Relaxed structures from a DFT study of F on O's site in amorphous In-Ga oxide (In:Ga = 1:5)

They can include metastable forms and reference structures, such as a clean host or a free molecule. Learned potentials proposed many of the starting structures, and made any amorphous part.

A periodic cell (FGa60In12O107, charge +1), relaxed in r2SCAN:
180
Lattice="13.1346 0 0 0 13.1346 0 0 0 13.1346" pbc="T T T"
O 9.423 1.787 0.189
O 6.624 9.562 0.16
Ga 0.6 6.525 0.404
O 1.045 12.617 0.434
Ga 2.177 9.451 0.545
Ga 10.488 7.549 0.68
O 9.363 9.055 0.708
O 11.642 10.933 0.673
O 7.718 4.556 0.91
O 8.689 11.552 1.037
Ga 0.1 3.37 1.14
Ga 3.2 2.132 1.2
O 4.584 7.344 1.171
O 1.841 7.72 1.192
O 6.903 0.683 1.389
In 6.473 2.893 1.601
O 0.197 5.175 1.587
O 3.493 0.37 1.809
Ga 10.146 2.162 1.801
Ga 5.201 12.799 1.84
In 5.572 9.04 1.893
O 1.563 2.52 1.953
O 4.43 3.24 1.97
O 10.03 6.304 1.988
Ga 1.986 12.404 1.969
O 11.844 2.683 2.082
O 2.288 10.541 2.1
O 11.666 8.241 2.168
Ga 8.729 5.104 2.341
Ga 8.636 10.108 2.259
Ga 11.747 10.078 2.328
Ga 8.267 12.842 2.252
O 5.376 11.043 2.42
Ga 3.202 7.229 2.537
O 9.63 0.733 2.934
O 9.489 3.545 2.903
O 7.477 8.793 2.854
O 2.752 5.486 2.951
O 10.179 10.463 3.259
Ga 10.947 7.145 3.447
O 1.332 0.053 3.493
Ga 3.898 4.137 3.549
O 4.42 8.353 3.494
O 13.004 10.512 3.489
O 6.746 3.032 3.644
In 0.787 5.345 3.642
O 7.851 11.583 3.576
O 5.562 0.142 3.684
Ga 1.359 1.97 3.745
O 7.781 5.883 3.72
Ga 1.511 9.808 3.651
O 1.82 7.995 3.889
In 11.191 3.791 4.133
O 11.911 5.773 4.119
Ga 6.089 11.531 4.111
O 0.196 3.373 4.314
Ga 7.986 7.682 4.27
O 2.979 2.737 4.366
O 9.771 7.998 4.535
Ga 6.702 4.649 4.585
O 4.989 5.119 4.577
Ga 9.884 0.719 4.805
In 6.274 1.481 5.091
O 11.231 1.9 5.135
Ga 10.083 10.504 5.094
Ga 5.013 8.612 5.205
O 1.844 10.649 5.281
Ga 1.509 12.543 5.267
O 5.131 10.504 5.358
O 8.355 1.53 5.535
O 6.697 7.928 5.549
O 1.18 1.338 5.634
O 1.27 5.867 5.592
Ga 2.097 7.499 5.68
O 9.864 12.273 5.707
O 9.848 4.419 5.776
O 11.539 9.635 5.94
O 3.261 13.099 5.905
Ga 3.107 1.938 6.075
Ga 12.819 2.337 6.11
O 3.827 7.686 6.232
O 13.053 12.038 6.198
O 6.332 12.662 6.182
O 7.221 4.136 6.303
O 8.676 9.979 6.26
O 4.888 2.368 6.373
Ga 8.776 3.089 6.431
Ga 0.205 10.152 6.368
Ga 4.594 11.977 6.467
Ga 10.629 8.305 6.829
O 1.108 8.517 6.837
O 12.336 3.938 6.923
Ga 13.093 5.646 6.885
O 11.615 6.723 6.94
O 9.13 7.196 6.951
In 8.135 11.899 6.966
Ga 10.097 5.631 7.146
O 3.817 5.166 7.423
O 2.209 2.846 7.534
In 7.574 8.448 7.474
In 5.565 4.058 7.56
O 12.545 1.476 7.791
Ga 12.804 12.793 7.826
Ga 4.361 6.976 7.943
O 9.464 2.402 7.995
O 5.554 8.555 8.064
O 4.356 11.414 8.2
Ga 2.33 4.574 8.29
O 0.964 5.749 8.339
O 0.115 10.17 8.32
O 6.586 2.253 8.457
O 1.371 12.855 8.541
O 10.377 9.194 8.557
In 11.444 3.034 8.73
O 5.829 5.927 8.684
Ga 1.482 8.787 8.707
O 7.358 10.507 8.696
O 3.616 0.809 8.766
Ga 1.882 1.515 8.778
O 10.158 4.877 8.813
O 8.305 12.908 8.792
Ga 5.519 10.159 8.915
O 11.436 12.147 8.882
O 2.936 7.514 8.982
Ga 8.225 1.601 9.063
Ga 11.695 10.326 9.235
Ga 5.161 1.51 9.296
Ga 2.838 11.975 9.311
O 8.097 7.478 9.41
O 2.489 10.126 9.679
Ga 9.616 8.286 10.02
F 4.813 3.293 10.055
Ga 6.78 6.442 10.133
Ga 8.183 11.522 10.103
O 1.113 2.185 10.247
O 12.349 4.268 10.221
O 2.401 4.672 10.153
O 0.706 7.906 10.189
Ga 10.941 5.401 10.417
O 10.962 1.738 10.453
Ga 2.046 6.529 10.471
Ga 11.179 13.062 10.488
O 11.001 7.213 10.561
O 5.104 10.106 10.68
O 5.489 0.628 10.817
O 8.24 1.83 10.883
O 11.608 9.902 11.036
O 9.74 12.083 11.049
Ga 0.857 3.973 11.072
O 7.137 4.829 11.07
Ga 3.415 9.352 11.075
O 2.663 12.595 11.058
O 8.748 9.48 11.186
Ga 12.548 8.339 11.388
O 12.656 12.687 11.496
O 3.264 7.571 11.558
O 7.19 11.814 11.601
Ga 9.794 2.485 11.675
Ga 5.586 3.918 11.688
O 9.927 4.358 11.735
O 6.274 7.385 11.68
Ga 4.04 0.285 11.902
In 1.109 0.945 11.944
O 1.043 5.739 11.956
In 7.097 0.69 12.271
Ga 5.711 10.825 12.296
O 4.467 5.046 12.432
Ga 8.379 5.154 12.411
Ga 7.775 8.394 12.428
O 0.788 9.724 12.5
O 3.09 1.723 12.561
O 0.352 2.892 12.561
Ga 4.649 6.818 12.552
O 8.927 6.898 12.603
In 9.911 10.733 12.612
O 6.09 2.52 12.738
Ga 13.084 11.35 12.72
O 3.72 9.949 12.822
O 12.142 7.371 12.918
O 5.108 12.429 13.073

A periodic cell (FGa60In12O107, charge +1), relaxed in HSE06:
180
Lattice="13.1346 0 0 0 13.1346 0 0 0 13.1346" pbc="T T T"
O 6.615 9.554 0.149
O 9.442 1.789 0.183
Ga 0.601 6.516 0.404
O 1.038 12.624 0.441
Ga 2.16 9.451 0.548
Ga 10.488 7.549 0.683
O 9.367 9.052 0.714
O 11.619 10.939 0.679
O 7.727 4.539 0.905
O 8.693 11.54 1.037
Ga 0.106 3.359 1.14
Ga 3.196 2.117 1.211
O 4.571 7.368 1.163
O 1.835 7.717 1.19
O 6.895 0.673 1.376
In 6.461 2.894 1.6
O 0.216 5.161 1.583
O 3.494 0.357 1.813
Ga 10.154 2.151 1.799
Ga 5.198 12.785 1.834
In 5.569 9.042 1.887
O 1.565 2.513 1.96
O 4.423 3.227 1.977
O 10.032 6.293 1.977
Ga 1.977 12.407 1.974
O 11.849 2.67 2.069
O 2.269 10.547 2.098
O 11.649 8.243 2.172
Ga 8.26 12.833 2.239
Ga 8.735 5.095 2.329
Ga 8.636 10.101 2.26
Ga 11.723 10.078 2.331
O 5.361 11.034 2.418
Ga 3.199 7.237 2.538
O 7.465 8.792 2.836
O 9.612 0.73 2.928
O 9.51 3.546 2.892
O 2.747 5.498 2.964
O 10.164 10.452 3.279
Ga 10.934 7.137 3.441
O 1.334 0.058 3.501
Ga 3.883 4.136 3.545
O 4.444 8.334 3.491
O 12.988 10.509 3.478
O 6.756 3.016 3.628
In 0.782 5.332 3.637
Ga 1.495 9.822 3.649
O 7.833 11.576 3.555
O 5.569 0.134 3.677
O 7.766 5.869 3.693
Ga 1.352 1.972 3.752
O 1.845 8.023 3.89
In 11.191 3.79 4.127
O 11.908 5.763 4.091
Ga 6.08 11.523 4.1
Ga 7.97 7.669 4.238
O 0.186 3.373 4.303
O 2.966 2.744 4.372
O 9.744 7.979 4.509
Ga 6.702 4.632 4.562
O 4.992 5.089 4.571
Ga 9.871 0.718 4.797
In 6.279 1.469 5.075
O 11.218 1.9 5.12
Ga 10.069 10.493 5.113
Ga 5.018 8.61 5.202
O 1.823 10.662 5.275
Ga 1.503 12.552 5.274
O 5.124 10.507 5.351
O 8.35 1.542 5.527
O 6.708 7.937 5.537
O 1.171 1.345 5.637
O 1.255 5.894 5.569
Ga 2.101 7.513 5.674
O 9.835 12.272 5.697
O 9.856 4.421 5.774
O 3.258 13.103 5.913
O 11.534 9.635 5.955
Ga 3.117 1.939 6.074
Ga 12.798 2.323 6.107
O 3.834 7.685 6.231
O 13.06 12.043 6.221
O 6.329 12.66 6.181
O 4.904 2.367 6.346
O 7.224 4.143 6.284
O 8.664 9.994 6.288
Ga 8.776 3.098 6.42
Ga 0.207 10.16 6.38
Ga 4.593 11.979 6.467
O 1.126 8.534 6.837
O 12.342 3.928 6.916
Ga 13.104 5.629 6.873
O 11.636 6.717 6.931
Ga 10.674 8.308 6.886
O 9.167 7.218 6.969
In 8.123 11.908 6.969
Ga 10.113 5.638 7.133
O 3.831 5.159 7.433
O 2.241 2.833 7.549
In 5.573 4.064 7.527
In 7.586 8.443 7.456
O 12.506 1.474 7.782
Ga 12.815 12.807 7.842
Ga 4.368 6.977 7.941
O 9.445 2.434 7.996
O 5.577 8.562 8.06
O 4.354 11.403 8.194
Ga 2.343 4.568 8.293
O 0.973 5.729 8.32
O 0.117 10.155 8.327
O 6.566 2.292 8.484
O 1.387 12.868 8.54
O 10.403 9.193 8.584
In 11.438 3.038 8.724
O 5.836 5.929 8.673
Ga 1.489 8.78 8.709
O 7.358 10.542 8.715
O 3.644 0.804 8.775
Ga 1.925 1.512 8.802
O 10.185 4.886 8.797
O 8.299 12.941 8.775
Ga 5.53 10.161 8.917
O 11.467 12.147 8.906
O 2.936 7.503 8.972
Ga 8.212 1.63 9.06
Ga 5.161 1.532 9.331
Ga 11.713 10.331 9.258
Ga 2.839 11.962 9.308
O 8.099 7.489 9.403
O 2.498 10.117 9.678
Ga 9.619 8.283 10.032
F 4.791 3.29 10.104
Ga 6.784 6.449 10.121
Ga 8.178 11.575 10.092
O 12.344 4.252 10.223
O 2.392 4.676 10.152
O 0.713 7.905 10.197
O 1.133 2.177 10.256
O 10.945 1.736 10.443
Ga 10.946 5.396 10.411
Ga 2.051 6.529 10.474
Ga 11.179 13.066 10.5
O 10.997 7.203 10.571
O 5.103 10.119 10.68
O 5.482 0.636 10.841
O 8.239 1.823 10.884
O 11.613 9.894 11.047
O 9.748 12.061 11.036
O 2.66 12.599 11.046
Ga 0.856 3.971 11.071
O 7.131 4.844 11.074
Ga 3.42 9.354 11.079
O 8.757 9.458 11.209
Ga 12.557 8.341 11.401
O 3.283 7.567 11.537
O 12.646 12.701 11.521
O 7.2 11.841 11.601
Ga 9.792 2.486 11.671
Ga 5.589 3.934 11.704
O 9.914 4.356 11.715
O 6.276 7.383 11.671
Ga 4.03 0.265 11.91
In 1.107 0.944 11.949
O 1.044 5.738 11.954
In 7.087 0.709 12.272
Ga 5.737 10.83 12.284
Ga 8.378 5.153 12.409
Ga 7.773 8.384 12.43
O 4.486 5.056 12.468
O 0.763 9.733 12.52
O 3.085 1.696 12.579
O 0.367 2.889 12.562
Ga 4.653 6.827 12.552
O 8.917 6.892 12.62
In 9.9 10.724 12.611
O 6.103 2.535 12.745
Ga 13.068 11.361 12.741
O 3.692 9.943 12.818
O 12.145 7.369 12.925
O 5.097 12.406 13.072

A periodic cell (FGa60In12O107, charge -1), relaxed in r2SCAN:
180
Lattice="13.1346 0 0 0 13.1346 0 0 0 13.1346" pbc="T T T"
O 9.376 1.903 0.245
O 6.641 9.63 0.186
Ga 0.606 6.469 0.43
O 1.095 12.572 0.395
Ga 2.158 9.418 0.586
Ga 10.496 7.583 0.735
O 11.63 10.991 0.686
O 9.37 9.1 0.755
O 7.788 4.588 0.995
O 8.72 11.607 1.041
Ga 0.098 3.3 1.095
Ga 3.219 2.104 1.174
O 4.622 7.372 1.245
O 1.844 7.679 1.216
O 6.887 0.711 1.312
In 6.497 2.929 1.596
O 0.104 5.111 1.575
O 3.474 0.344 1.774
Ga 10.23 2.191 1.835
O 11.997 2.24 1.831
Ga 5.196 12.812 1.8
O 1.609 2.553 1.929
In 5.559 9.121 1.935
O 4.446 3.199 1.968
Ga 1.975 12.39 1.972
O 9.988 6.415 2.093
O 2.287 10.529 2.119
O 11.676 8.307 2.211
Ga 8.236 12.91 2.222
Ga 11.729 10.149 2.343
Ga 8.609 10.188 2.313
Ga 8.76 5.131 2.457
O 5.324 11.099 2.496
Ga 3.223 7.254 2.59
O 9.766 3.671 2.914
O 2.707 5.502 2.879
O 7.492 8.813 2.881
O 9.525 0.841 2.971
O 10.177 10.511 3.306
O 1.371 0.066 3.51
Ga 3.862 4.158 3.48
Ga 10.95 7.238 3.509
O 4.41 8.414 3.544
O 13.016 10.614 3.453
O 7.801 11.615 3.499
O 5.565 0.291 3.566
O 6.824 3.153 3.637
In 0.764 5.332 3.606
Ga 1.311 1.994 3.704
Ga 1.485 9.833 3.67
O 7.813 5.925 3.838
O 1.813 8.026 3.91
O 0.115 3.392 4.204
O 11.94 5.888 4.192
Ga 6.056 11.692 4.192
O 2.914 2.814 4.346
Ga 7.98 7.752 4.349
O 4.947 5.237 4.4
In 11.144 3.962 4.472
Ga 6.626 4.733 4.65
O 9.787 8.035 4.654
Ga 9.796 0.845 4.837
In 6.265 1.559 5.041
O 11.201 1.952 5.138
Ga 10.123 10.674 5.14
Ga 4.983 8.723 5.27
O 1.821 10.665 5.293
Ga 1.559 12.58 5.304
O 5.075 10.589 5.431
O 1.159 1.4 5.605
O 8.318 1.706 5.567
O 1.268 5.882 5.556
O 6.682 8.044 5.61
Ga 2.096 7.515 5.699
O 9.785 12.399 5.724
O 9.693 4.567 5.908
O 6.431 12.661 5.862
O 3.282 0.034 5.966
Ga 3.089 2.009 6.043
O 11.572 9.758 5.969
Ga 12.792 2.333 6.113
O 4.874 2.427 6.31
O 3.825 7.701 6.255
O 8.777 10.018 6.304
O 0.009 12.111 6.302
O 7.065 4.234 6.399
Ga 0.252 10.204 6.436
Ga 8.623 3.222 6.553
O 12.235 4.006 6.749
Ga 10.508 8.438 6.744
Ga 4.538 11.984 6.68
Ga 13.026 5.728 6.805
O 11.553 6.831 6.929
O 1.07 8.494 6.868
O 9.047 7.299 7.039
In 8.023 11.918 6.998
Ga 10.038 5.778 7.262
O 3.855 5.196 7.466
O 2.309 2.802 7.593
In 7.493 8.528 7.605
O 12.397 1.551 7.763
In 5.501 3.963 7.796
Ga 12.949 12.961 7.902
Ga 4.388 7.042 7.98
O 3.621 10.917 8.018
O 9.355 2.54 8.088
O 5.486 8.728 8.126
Ga 2.316 4.585 8.235
O 0.893 5.68 8.261
O 5.579 12.385 8.268
O 6.485 2.083 8.423
O 0.229 10.214 8.386
O 1.544 13.006 8.544
O 10.439 9.244 8.588
In 11.384 3.099 8.725
O 5.852 6.045 8.735
O 7.412 10.485 8.721
Ga 1.447 8.685 8.76
Ga 5.386 10.481 8.833
O 8.479 12.924 8.779
O 10.203 4.962 8.88
O 11.586 12.199 8.907
Ga 5.038 0.954 8.973
Ga 2.546 1.504 8.982
O 2.911 7.484 9.003
Ga 8.134 1.585 9.071
Ga 11.761 10.37 9.252
Ga 2.488 11.624 9.341
O 8.129 7.52 9.494
F 4.967 3.569 9.965
Ga 9.663 8.335 10.042
O 2.21 9.948 10.043
O 2.41 4.699 10.106
Ga 8.237 11.545 10.064
O 1.335 2.163 10.203
O 12.387 4.261 10.22
Ga 6.797 6.508 10.206
O 0.646 7.759 10.212
O 10.998 1.778 10.49
Ga 11.011 5.432 10.491
Ga 2.088 6.508 10.541
Ga 11.199 13.102 10.482
O 11.014 7.243 10.629
O 5.039 10.241 10.648
O 5.451 0.744 10.77
O 8.271 1.846 10.885
O 2.686 12.617 10.926
Ga 0.927 3.922 11.019
O 9.793 12.078 11.032
O 7.202 4.902 11.126
O 11.677 9.929 11.056
Ga 3.497 9.294 11.16
O 8.792 9.498 11.244
Ga 12.583 8.352 11.453
O 7.226 11.871 11.55
O 12.682 12.689 11.487
Ga 5.626 3.948 11.637
O 3.356 7.505 11.578
Ga 9.807 2.502 11.712
Ga 4.053 0.272 11.828
O 9.977 4.384 11.78
O 6.308 7.437 11.771
In 1.131 0.937 11.902
O 1.111 5.682 12.007
In 7.051 0.754 12.212
Ga 5.788 10.866 12.243
O 3.108 1.684 12.542
O 0.415 2.876 12.503
O 4.561 5.032 12.54
Ga 8.431 5.177 12.482
Ga 7.827 8.432 12.51
Ga 4.711 6.8 12.646
O 0.725 9.673 12.593
In 9.909 10.775 12.633
O 6.129 2.586 12.728
O 8.966 6.922 12.684
Ga 13.075 11.342 12.715
O 3.731 9.874 12.907
O 12.149 7.342 12.968
O 5.099 12.415 13.032

A periodic cell (FGa60In12O107, charge -1), relaxed in HSE06:
180
Lattice="13.1346 0 0 0 13.1346 0 0 0 13.1346" pbc="T T T"
O 9.391 1.907 0.245
O 6.632 9.624 0.18
Ga 0.605 6.47 0.428
O 1.086 12.59 0.409
Ga 2.142 9.423 0.587
Ga 10.492 7.583 0.741
O 11.617 10.989 0.691
O 9.371 9.1 0.759
O 7.796 4.574 0.996
O 8.729 11.6 1.04
Ga 0.108 3.294 1.096
Ga 3.217 2.091 1.183
O 4.606 7.401 1.234
O 1.836 7.684 1.216
O 6.88 0.708 1.298
In 6.486 2.932 1.589
O 0.124 5.106 1.569
O 3.48 0.336 1.78
Ga 10.238 2.187 1.834
O 11.999 2.236 1.808
Ga 5.196 12.797 1.798
O 1.614 2.549 1.937
In 5.57 9.118 1.942
O 4.441 3.194 1.969
Ga 1.972 12.399 1.978
O 9.988 6.408 2.09
O 2.266 10.54 2.117
O 11.656 8.309 2.218
Ga 8.233 12.909 2.204
Ga 11.709 10.147 2.35
Ga 8.61 10.187 2.314
Ga 8.767 5.12 2.453
O 5.32 11.09 2.497
Ga 3.222 7.265 2.591
O 9.782 3.669 2.912
O 2.703 5.516 2.898
O 7.494 8.811 2.874
O 9.517 0.839 2.962
O 10.164 10.502 3.322
O 1.374 0.073 3.518
Ga 3.852 4.158 3.475
Ga 10.94 7.23 3.509
O 4.441 8.393 3.547
O 13 10.603 3.452
O 7.791 11.616 3.476
O 5.575 0.283 3.559
O 6.826 3.139 3.621
In 0.758 5.322 3.601
Ga 1.311 1.998 3.712
Ga 1.475 9.85 3.67
O 7.811 5.913 3.828
O 1.842 8.057 3.912
O 0.108 3.392 4.187
O 11.934 5.875 4.17
Ga 6.057 11.688 4.188
Ga 7.977 7.741 4.336
O 2.91 2.817 4.354
O 4.955 5.211 4.393
In 11.145 3.96 4.472
Ga 6.63 4.715 4.636
O 9.777 8.021 4.651
Ga 9.789 0.841 4.826
In 6.27 1.548 5.026
O 11.193 1.95 5.128
Ga 10.107 10.664 5.156
Ga 4.994 8.721 5.273
O 1.801 10.681 5.29
Ga 1.552 12.591 5.311
O 5.074 10.592 5.427
O 1.251 5.911 5.535
O 1.151 1.408 5.609
O 8.316 1.71 5.556
O 6.699 8.055 5.607
Ga 2.101 7.53 5.694
O 9.77 12.398 5.714
O 9.696 4.561 5.908
O 6.438 12.658 5.853
O 3.277 0.036 5.974
Ga 3.102 2.008 6.046
O 11.564 9.759 5.983
Ga 12.773 2.315 6.112
O 4.891 2.417 6.295
O 3.833 7.7 6.255
O 8.755 10.042 6.322
O 0.01 12.118 6.318
O 7.067 4.227 6.389
Ga 0.249 10.211 6.443
Ga 8.622 3.219 6.546
O 12.236 3.993 6.736
Ga 4.54 11.986 6.679
Ga 13.035 5.707 6.794
Ga 10.547 8.425 6.778
O 11.566 6.814 6.921
O 1.085 8.51 6.866
In 8.018 11.931 6.999
O 9.074 7.312 7.058
Ga 10.045 5.775 7.252
O 3.869 5.186 7.477
O 2.336 2.796 7.6
In 7.512 8.547 7.596
O 12.384 1.549 7.766
In 5.507 3.96 7.781
Ga 12.948 12.963 7.915
Ga 4.395 7.043 7.98
O 3.638 10.933 8.027
O 9.345 2.55 8.088
O 5.507 8.739 8.115
Ga 2.332 4.578 8.243
O 0.898 5.65 8.245
O 5.588 12.389 8.257
O 6.475 2.097 8.441
O 0.222 10.202 8.386
O 10.454 9.235 8.598
O 1.54 13.004 8.553
In 11.377 3.092 8.726
O 5.853 6.051 8.735
O 7.419 10.501 8.734
Ga 1.451 8.682 8.759
Ga 5.397 10.484 8.835
O 8.47 12.94 8.769
O 10.22 4.956 8.864
O 11.602 12.198 8.931
Ga 5.042 0.948 8.978
Ga 2.545 1.498 8.987
O 2.906 7.471 8.989
Ga 8.128 1.599 9.073
Ga 11.766 10.369 9.261
Ga 2.495 11.627 9.34
O 8.13 7.536 9.49
F 4.967 3.582 9.974
O 2.224 9.945 10.024
O 2.4 4.703 10.11
Ga 9.668 8.334 10.05
Ga 8.233 11.575 10.059
O 1.346 2.159 10.213
O 12.377 4.244 10.222
Ga 6.802 6.519 10.198
O 0.652 7.766 10.216
O 10.978 1.771 10.486
Ga 11.005 5.42 10.484
Ga 2.091 6.511 10.542
Ga 11.198 13.099 10.499
O 11.008 7.227 10.632
O 5.04 10.248 10.649
O 5.437 0.735 10.778
O 8.266 1.836 10.888
O 2.678 12.613 10.926
Ga 0.922 3.923 11.018
O 9.798 12.058 11.025
O 7.199 4.918 11.13
O 11.668 9.911 11.051
Ga 3.495 9.304 11.16
O 8.801 9.482 11.262
Ga 12.581 8.349 11.455
O 7.23 11.889 11.549
O 12.673 12.703 11.514
Ga 5.625 3.965 11.639
O 3.371 7.509 11.556
Ga 9.798 2.501 11.712
Ga 4.042 0.255 11.833
O 9.959 4.381 11.765
O 6.312 7.439 11.766
In 1.13 0.941 11.907
O 1.106 5.691 12.003
In 7.029 0.766 12.205
Ga 5.805 10.869 12.235
O 0.435 2.879 12.506
Ga 8.427 5.179 12.485
Ga 7.826 8.428 12.512
O 3.104 1.66 12.558
O 4.579 5.049 12.556
Ga 4.713 6.816 12.643
O 0.712 9.692 12.599
In 9.904 10.768 12.634
O 6.136 2.602 12.725
O 8.958 6.92 12.701
Ga 13.069 11.359 12.743
O 3.701 9.877 12.898
O 12.149 7.351 12.975
O 5.092 12.401 13.03
